Relaxed crystal structures

Ca7B2 (P-3m1), relaxed in r2SCAN:
{"group": "P-3m1", "cell": {"a": 3.61, "c": 24.028}, "sites": [["Ca", "1a", 0, 0, 0], ["Ca", "2c", 0, 0, 0.4237], ["Ca", "2d", "1/3", "2/3", 0.1359], ["Ca", "2d", "1/3", "2/3", 0.2807], ["B", "2d", "1/3", "2/3", 0.4999]]}

Ca7B2 (P4/mmm), relaxed in r2SCAN:
{"group": "P4/mmm", "cell": {"a": 4.094, "c": 111.575}, "sites": [["Ca", "1a", 0, 0, 0], ["Ca", "2g", 0, 0, 0.0336], ["Ca", "2h", 0.5, 0.5, 0.0563], ["Ca", "2g", 0, 0, 0.0801], ["Ca", "2h", 0.5, 0.5, 0.1036], ["Ca", "2g", 0, 0, 0.1269], ["Ca", "2h", 0.5, 0.5, 0.1501], ["Ca", "2g", 0, 0, 0.1734], ["Ca", "2h", 0.5, 0.5, 0.1967], ["Ca", "2g", 0, 0, 0.22], ["Ca", "2h", 0.5, 0.5, 0.2434], ["Ca", "2g", 0, 0, 0.2667], ["Ca", "2h", 0.5, 0.5, 0.29], ["Ca", "2g", 0, 0, 0.3134], ["Ca", "2h", 0.5, 0.5, 0.3367], ["Ca", "2g", 0, 0, 0.36], ["Ca", "2h", 0.5, 0.5, 0.3833], ["Ca", "2g", 0, 0, 0.4067], ["Ca", "2h", 0.5, 0.5, 0.43], ["Ca", "2g", 0, 0, 0.4533], ["Ca", "2h", 0.5, 0.5, 0.4767], ["Ca", "1b", 0, 0, 0.5], ["B", "2h", 0.5, 0.5, 0.0075], ["B", "8t", 0.2025, 0.5, 0.0187], ["B", "2h", 0.5, 0.5, 0.0303]]}

Ca7B2 (P63/m), relaxed in r2SCAN:
{"group": "P6_3/m", "cell": {"a": 10.822, "c": 6.25}, "sites": [["Ca", "2c", "1/3", "2/3", 0.25], ["Ca", "6h", 0.1966, 0.2543, 0.25], ["Ca", "6h", 0.489, 0.0986, 0.25], ["B", "4e", 0, 0, 0.1233]]}

Ca7B2 (Pmc21), relaxed in r2SCAN:
{"group": "Pmc2_1", "cell": {"a": 3.994, "b": 80.337, "c": 7.512}, "sites": [["Ca", "2a", 0, 0.0053, 0.813], ["Ca", "2a", 0, 0.0383, 0.1853], ["Ca", "2a", 0, 0.0467, 0.7133], ["Ca", "2b", 0.5, 0.0749, 0.4375], ["Ca", "2b", 0.5, 0.0781, 0.9554], ["Ca", "2a", 0, 0.1121, 0.1994], ["Ca", "2a", 0, 0.111, 0.6934], ["Ca", "2b", 0.5, 0.147, 0.4477], ["Ca", "2b", 0.5, 0.1466, 0.9453], ["Ca", "2a", 0, 0.1821, 0.1962], ["Ca", "2a", 0, 0.1822, 0.697], ["Ca", "2b", 0.5, 0.2174, 0.4466], ["Ca", "2b", 0.5, 0.2174, 0.9468], ["Ca", "2a", 0, 0.2527, 0.1967], ["Ca", "2a", 0, 0.2527, 0.6967], ["Ca", "2b", 0.5, 0.288, 0.4467], ["Ca", "2b", 0.5, 0.288, 0.9467], ["Ca", "2a", 0, 0.3233, 0.1967], ["Ca", "2a", 0, 0.3233, 0.6968], ["Ca", "2b", 0.5, 0.3585, 0.4468], ["Ca", "2b", 0.5, 0.3585, 0.9468], ["Ca", "2a", 0, 0.3938, 0.1968], ["Ca", "2a", 0, 0.3938, 0.6968], ["Ca", "2b", 0.5, 0.429, 0.4468], ["Ca", "2b", 0.5, 0.429, 0.9468], ["Ca", "2a", 0, 0.4643, 0.1968], ["Ca", "2a", 0, 0.4643, 0.6968], ["Ca", "2b", 0.5, 0.5, 0.4468], ["B", "4c", 0.2051, 0.0219, 0.5022], ["B", "2b", 0.5, 0.0062, 0.5365], ["B", "2b", 0.5, 0.0379, 0.4733], ["B", "2b", 0.5, 0.0249, 0.6737], ["B", "2b", 0.5, 0.0193, 0.3313], ["B", "2b", 0.5, 0.0152, 0.0897], ["B", "2b", 0.5, 0.0282, 0.9097]]}

Ca11B16 (P4/mmm), no spin, relaxed in r2SCAN:
{"group": "P4/mmm", "cell": {"a": 4.232, "c": 28.665}, "sites": [["Ca", "2g", 0, 0, 0.0711], ["Ca", "2g", 0, 0, 0.187], ["Ca", "2h", 0.5, 0.5, 0.2338], ["Ca", "2g", 0, 0, 0.327], ["Ca", "2h", 0.5, 0.5, 0.4155], ["Ca", "1b", 0, 0, 0.5], ["B", "4n", 0.2028, 0.5, 0], ["B", "2h", 0.5, 0.5, 0.0433], ["B", "2h", 0.5, 0.5, 0.1011], ["B", "8t", 0.2024, 0.5, 0.1437]]}

Ca7B2 (C2/m), relaxed in r2SCAN:
{"group": "C2/m", "cell": {"a": 10.485, "b": 10.486, "c": 42.591, "beta": 93.52}, "sites": [["Ca", "4i", 0.3198, 0, 0.0437], ["Ca", "4i", 0.7019, 0, 0.0437], ["Ca", "8j", 0.0109, 0.191, 0.0437], ["Ca", "4i", 0.0302, 0, 0.1212], ["Ca", "4i", 0.5303, 0, 0.1212], ["Ca", "8j", 0.277, 0.25, 0.1085], ["Ca", "4i", 0.2968, 0, 0.1862], ["Ca", "4i", 0.7961, 0, 0.1862], ["Ca", "8j", 0.0465, 0.2496, 0.1862], ["Ca", "4i", 0.0638, 0, 0.2553], ["Ca", "4i", 0.5639, 0, 0.2553], ["Ca", "8j", 0.3141, 0.25, 0.2565], ["Ca", "4i", 0.3316, 0, 0.3256], ["Ca", "4i", 0.8312, 0, 0.3256], ["Ca", "8j", 0.0814, 0.2497, 0.3256], ["Ca", "4i", 0.0988, 0, 0.3954], ["Ca", "4i", 0.5989, 0, 0.3954], ["Ca", "8j", 0.3488, 0.2499, 0.3953], ["Ca", "4i", 0.3663, 0, 0.4651], ["Ca", "4i", 0.8663, 0, 0.4651], ["Ca", "8j", 0.1163, 0.25, 0.4651], ["B", "8j", 0.2572, 0.25, 0.0292], ["B", "4i", 0.0874, 0, 0], ["B", "4g", 0, 0.4126, 0], ["B", "8j", 0.1463, 0.3176, 0], ["B", "8j", 0.1824, 0.1463, 0]]}

Ca7B2 (P31m), relaxed in r2SCAN:
{"group": "P31m", "cell": {"a": 7.036, "c": 29.69}, "sites": [["B", "2b", "1/3", "2/3", 0], ["B", "6d", 0.2766, 0.4031, 0.0023], ["Ca", "1a", 0, 0, 0.0347], ["Ca", "3c", 0.4327, 0, 0.0663], ["Ca", "3c", 0.6743, 0, 0.1772], ["Ca", "3c", 0.3332, 0, 0.2853], ["Ca", "3c", 0.6665, 0, 0.3932], ["Ca", "1a", 0, 0, 0.5012], ["Ca", "2b", "1/3", "2/3", 0.5012], ["Ca", "3c", 0.3332, 0, 0.6095], ["Ca", "3c", 0.6695, 0, 0.7179], ["Ca", "1a", 0, 0, 0.8314], ["Ca", "2b", "1/3", "2/3", 0.8243], ["Ca", "3c", 0.3954, 0, 0.9412]]}

Ca7B2 (R-3), relaxed in r2SCAN:
{"group": "R-3", "cell": {"a": 11.111, "c": 8.868}, "sites": [["Ca", "3a", 0, 0, 0], ["Ca", "18f", 0.1496, 0.4254, 0.0043], ["B", "6c", 0, 0, 0.4139]]}

Ca7B2 (P4/mmm), relaxed in r2SCAN:
{"group": "P4/mmm", "cell": {"a": 4.079, "c": 55.768}, "sites": [["Ca", "2g", 0, 0, 0.0313], ["Ca", "2h", 0.5, 0.5, 0.0761], ["Ca", "2g", 0, 0, 0.1235], ["Ca", "2h", 0.5, 0.5, 0.171], ["Ca", "2g", 0, 0, 0.218], ["Ca", "2h", 0.5, 0.5, 0.265], ["Ca", "2g", 0, 0, 0.3119], ["Ca", "2h", 0.5, 0.5, 0.3589], ["Ca", "2g", 0, 0, 0.4059], ["Ca", "2h", 0.5, 0.5, 0.453], ["Ca", "1b", 0, 0, 0.5], ["B", "4n", 0.2033, 0.5, 0], ["B", "2h", 0.5, 0.5, 0.0235]]}

Ca7B2 (P2/m), relaxed in r2SCAN:
{"group": "P2/m", "cell": {"a": 14.731, "b": 4.095, "c": 15.971, "beta": 109.88}, "sites": [["Ca", "2m", 0.2615, 0, 0.9313], ["Ca", "2m", 0.1632, 0, 0.2809], ["Ca", "2m", 0.4381, 0, 0.1832], ["Ca", "2m", 0.9156, 0, 0.3416], ["Ca", "2m", 0.3727, 0, 0.5666], ["Ca", "2n", 0.1843, 0.5, 0.0944], ["Ca", "2n", 0.9591, 0.5, 0.1455], ["Ca", "2n", 0.3178, 0.5, 0.7491], ["Ca", "2n", 0.3925, 0.5, 0.3709], ["Ca", "2n", 0.1397, 0.5, 0.4766], ["Ca", "1e", 0.5, 0.5, 0], ["B", "2m", 0.0788, 0, 0.9825], ["B", "2m", 0.0486, 0, 0.0838], ["B", "2i", 0, 0.2934, 0]]}

Ca3B4 (Pmc21), no spin, relaxed in r2SCAN:
{"group": "Pmc2_1", "cell": {"a": 4.074, "b": 17.949, "c": 7.242}, "sites": [["Ca", "2a", 0, 0.0245, 0.813], ["Ca", "2a", 0, 0.1723, 0.1834], ["Ca", "2a", 0, 0.2106, 0.708], ["Ca", "2b", 0.5, 0.3363, 0.4303], ["Ca", "2b", 0.5, 0.3493, 0.9493], ["Ca", "2a", 0, 0.5055, 0.1853], ["B", "4c", 0.2058, 0.0983, 0.4992], ["B", "2b", 0.5, 0.0286, 0.5347], ["B", "2b", 0.5, 0.1696, 0.4676], ["B", "2b", 0.5, 0.1133, 0.6734], ["B", "2b", 0.5, 0.0861, 0.3257], ["B", "2b", 0.5, 0.0675, 0.0876], ["B", "2b", 0.5, 0.1271, 0.9097]]}

Ca7B2 (Fmm2), relaxed in r2SCAN:
{"group": "Fmm2", "cell": {"a": 7.914, "b": 46.44, "c": 13.372}, "sites": [["Ca", "8b", 0.25, 0.25, 0], ["Ca", "8c", 0, 0.0381, 0.0921], ["Ca", "8c", 0, 0.04, 0.5662], ["Ca", "8c", 0, 0.1093, 0.2524], ["Ca", "8c", 0, 0.1117, 0.7477], ["Ca", "8c", 0, 0.1803, 0.0797], ["Ca", "8c", 0, 0.1811, 0.5783], ["Ca", "8c", 0, 0.2497, 0.2503], ["Ca", "16e", 0.2398, 0.038, 0.8194], ["Ca", "16e", 0.2474, 0.1109, 0.9992], ["Ca", "16e", 0.25, 0.1804, 0.3285], ["B", "4a", 0, 0, 0.7266], ["B", "4a", 0, 0, 0.8551], ["B", "8d", 0.1132, 0, 0.9557], ["B", "8d", 0.1833, 0, 0.656], ["B", "8d", 0.2432, 0, 0.0465]]}

Ca15B8 (P-62m), no spin, relaxed in r2SCAN:
{"group": "P-62m", "cell": {"a": 7.232, "c": 16.646}, "sites": [["B", "2c", "1/3", "2/3", 0], ["B", "6j", 0.3125, 0.4309, 0], ["Ca", "6i", 0.3576, 0, 0.1035], ["Ca", "2e", 0, 0, 0.3057], ["Ca", "4h", "1/3", "2/3", 0.311], ["Ca", "3g", 0.6708, 0, 0.5]]}
